Relaxed structures from a DFT study of an N dangling bond (backed by two Al and one Ga) near the interface of SiO2 on the polar faces of Al0.25Ga0.75N

They can include metastable forms and reference structures, such as a clean host or a free molecule. Learned potentials proposed many of the starting structures, and made any amorphous part.

A reaction's end (Al20Ga59H7N75O73Si33, charge +1), relaxed in r2SCAN under constraints:
267
Lattice="11.4786 0 0 -0.4415 11.4701 0 0.8757 -0.6175 24.9292" pbc="T T T"
N 2.283 8.857 0.429
N 8.493 7.147 0.487
N 4.626 11.065 0.576
N 9.393 4.135 0.682
N 6.228 4.887 0.737
N 3.276 5.725 0.704
N 0.147 6.439 0.712
N 5.422 7.929 0.686
N 1.87 0.414 0.843
N 1.024 3.385 0.833
N 10.751 9.534 0.755
N 7.784 10.309 0.804
N 10.365 1.107 0.878
N 7.217 1.892 0.856
N 4.124 2.695 0.941
Ga 4.089 9.298 1.215
Ga 3.74 0.85 1.312
Ga 11.147 4.69 1.341
Ga 8.018 5.386 1.268
Ga 1.906 7.031 1.272
Ga 10.279 7.686 1.266
Ga 7.219 8.479 1.315
Al 1.043 10.066 1.294
Ga 6.785 0.082 1.364
Ga 8.998 2.378 1.415
Ga 2.779 3.976 1.422
Al 5.005 6.167 1.375
Al 9.494 10.823 1.411
Al 0.591 1.65 1.458
Ga 5.9 3.164 1.497
N 8.031 5.436 3.243
N 1.968 7.011 3.25
N 10.268 7.713 3.222
N 7.161 8.476 3.249
N 4.102 9.222 3.209
N 1.093 9.98 3.191
N 6.779 0.075 3.295
N 3.723 0.847 3.275
N 0.618 1.635 3.308
N 8.977 2.387 3.341
N 11.166 4.681 3.28
N 5.002 6.211 3.271
N 9.452 10.777 3.272
N 5.908 3.196 3.404
N 2.802 3.992 3.35
Ga 1.948 0.325 3.884
Ga 10.324 1.107 3.937
Ga 4.118 2.649 3.947
Ga 9.391 4.197 3.932
Al 6.313 4.967 3.927
Al 3.258 5.743 3.911
Ga 0.163 6.47 3.884
Ga 8.51 7.208 3.908
Al 5.42 7.981 3.867
Al 2.379 8.756 3.884
Ga 10.782 9.49 3.877
Ga 7.666 10.262 3.92
Ga 4.571 11.014 3.922
Ga 7.207 1.866 3.973
Ga 1.028 3.429 3.95
N 1.939 0.333 5.819
N 6.324 4.965 5.816
N 3.232 5.75 5.807
N 0.186 6.443 5.848
N 5.415 8.021 5.773
N 2.404 8.734 5.804
N 10.776 9.505 5.812
N 10.32 1.099 5.859
N 7.192 1.83 5.899
N 4.114 2.642 5.879
N 0.994 3.435 5.874
N 9.442 4.203 5.87
N 8.524 7.237 5.85
N 7.628 10.301 5.866
N 4.601 11.001 5.879
Al 1.928 6.977 6.426
Al 6.768 0.078 6.488
Ga 3.701 0.834 6.485
Ga 0.618 1.614 6.481
Ga 8.982 2.387 6.464
Ga 5.897 3.179 6.495
Ga 2.781 3.953 6.462
Al 11.184 4.688 6.461
Ga 8.079 5.452 6.525
Ga 5.01 6.24 6.509
Ga 10.305 7.734 6.47
Ga 7.175 8.498 6.505
Al 4.142 9.248 6.457
Ga 1.059 10.025 6.466
Ga 9.433 10.77 6.463
N 11.188 4.66 8.34
N 1.933 6.954 8.322
N 6.766 0.097 8.38
N 3.676 0.877 8.433
N 0.654 1.567 8.418
N 8.982 2.374 8.378
N 5.869 3.217 8.444
N 2.814 3.91 8.392
N 10.283 7.763 8.411
N 4.181 9.223 8.367
N 1.072 10.086 8.425
N 9.444 10.758 8.39
N 8.04 5.434 8.472
N 5.063 6.237 8.499
N 7.138 8.472 8.464
Al 4.12 2.667 8.949
Ga 2.384 8.749 8.929
Ga 10.314 1.093 8.986
Ga 7.212 1.898 9.032
Ga 1.036 3.382 9.044
Ga 9.422 4.155 9.027
Ga 3.276 5.678 9.04
Ga 0.125 6.455 8.953
Ga 7.663 10.273 9.014
Ga 4.565 11.034 9.036
Al 1.963 0.361 9.059
Al 6.324 4.941 9.14
Ga 8.52 7.231 9.113
Ga 10.784 9.528 9.089
Al 5.426 8 9.158
N 4.092 2.718 10.783
N 10.307 1.108 10.886
N 9.439 4.091 10.935
N 0.16 6.478 10.875
N 2.366 8.676 10.863
N 7.7 10.279 10.928
N 2 0.381 11.006
N 7.261 1.904 10.98
N 0.999 3.298 10.986
N 3.207 5.712 11.022
N 4.539 11.014 11.019
N 6.322 4.92 11.098
N 8.543 7.232 11.052
N 5.349 8.068 11.147
N 10.835 9.569 11.084
Al 1.88 6.943 11.208
Ga 6.799 0.101 11.531
Ga 3.815 0.994 11.526
Ga 11.204 4.66 11.528
Al 0.558 1.529 11.571
Al 9.027 2.358 11.567
Ga 5.825 3.071 11.584
Ga 1.186 10.044 11.585
Ga 9.44 10.821 11.554
Ga 2.754 3.881 11.661
Ga 8.167 5.395 11.669
Ga 7.224 8.527 11.694
Al 3.951 9.327 11.664
Ga 4.98 6.203 11.803
Ga 10.337 7.729 11.753
O 5.074 1.945 13.03
O 2.691 9.747 13.112
O 11.721 0.94 13.188
H 2.803 3.771 13.178
O 6.947 -0.084 13.302
O 9.314 2.117 13.258
O 11.398 5.115 13.268
H 10.546 7.842 13.266
O 8.7 5.235 13.383
O 7.535 8.895 13.463
O 4.991 6.012 13.627
O 9.096 11.019 13.737
Si 10.303 1.066 13.967
Si 7.51 10.39 14.047
Si 10.091 5.213 14.194
Si 5.207 2.24 14.643
O 3.264 7.671 14.602
Si 3.015 9.258 14.679
O 6.389 3.378 14.767
O 4.415 10.001 14.924
Si 4.138 6.338 14.957
O 3.731 2.689 15.13
O 10.154 3.98 15.233
O 2.999 5.208 15.247
O 10.104 6.53 15.176
O 10.627 1.435 15.505
O 5.605 0.986 15.571
O 6.939 10.46 15.572
O 1.155 3.215 15.688
Si 2.692 3.72 15.814
O 1.895 9.533 15.814
O 7.757 5.561 15.892
Si 5.388 10.888 15.863
Si 11.069 2.931 16.02
Si 7.124 4.046 16.062
O 5.043 6.577 16.324
Si 8.951 6.642 16.284
O 8.637 8.241 16.518
O 10.923 9.639 16.647
O 8.13 2.982 16.753
O 5.918 4.255 17.133
Si 0.974 9.379 17.153
Si 9.474 9.366 17.345
O 2.995 3.739 17.382
O 4.906 10.535 17.36
O 10.623 3.037 17.588
Si 5.587 5.754 17.649
O 8.617 10.716 17.646
O 9.469 6.157 17.744
O 1.085 7.923 17.906
Si 9.067 2.943 18.087
O 1.444 10.522 18.23
O 6.916 6.265 18.484
Si 3.137 4.587 18.725
O 4.384 5.625 18.713
O 9.887 8.874 18.845
O 8.881 1.565 18.895
O 1.826 5.513 18.934
Si 8.424 5.761 18.917
Si 4.937 10.988 18.909
Si 8.475 0.013 18.974
O 4.49 0.867 19.107
O 8.578 4.149 19.077
O 6.903 -0.097 19.198
Si 1.39 7.033 19.25
Si 1.691 -0.388 19.75
O 3.393 3.422 19.805
O 4.446 9.71 19.809
O 2.11 1.157 19.974
O 2.606 7.771 20.025
Si 3.591 1.844 20.058
Si 9.97 9.815 20.165
O 11.192 10.864 20.175
O 8.898 6.498 20.28
O 11.589 6.841 20.252
O 8.665 10.741 20.281
Si 3.257 9.077 20.713
O 2.126 10.229 20.811
Si 10.204 7.093 21.029
O 10.121 8.699 21.32
O 4.355 1.894 21.483
O 5.797 -0.256 22.085
O 3.609 8.63 22.258
O 10.131 6.411 22.538
Si 5.263 1.172 22.573
O 5.315 4.172 23.239
O 6.247 8.663 23.186
O 6.468 1.944 23.349
O 10.156 1.937 23.342
O 11.497 4.263 23.309
O 2.733 4.842 23.291
O 1.556 0.897 23.445
O 8.779 4.158 23.396
O 7.411 6.271 23.383
O 1.381 7.447 23.363
H 11.02 9.743 23.379
O 8.242 -0.559 23.514
O 4.713 6.63 23.527
O 8.878 8.291 23.541
Ga 6.015 10.399 23.534
O 10.308 10.395 23.484
Si 2.651 8.415 23.562
O 1.953 9.907 23.624
O 4.138 0.668 23.719
Ga 7.001 3.731 23.722
Ga 1.145 5.629 23.683
Si 8.986 6.674 23.663
Si 10.197 3.481 23.8
Si 4.194 5.111 23.831
Si 6.171 7.249 23.841
Ga 11.31 0.719 23.886
Si 2.725 -0.027 24.019
Si 8.792 9.794 23.991
H 1.931 2.774 24.737
H 11.787 8.717 24.688
H 8.052 1.259 24.76
H 5.087 2.124 24.857
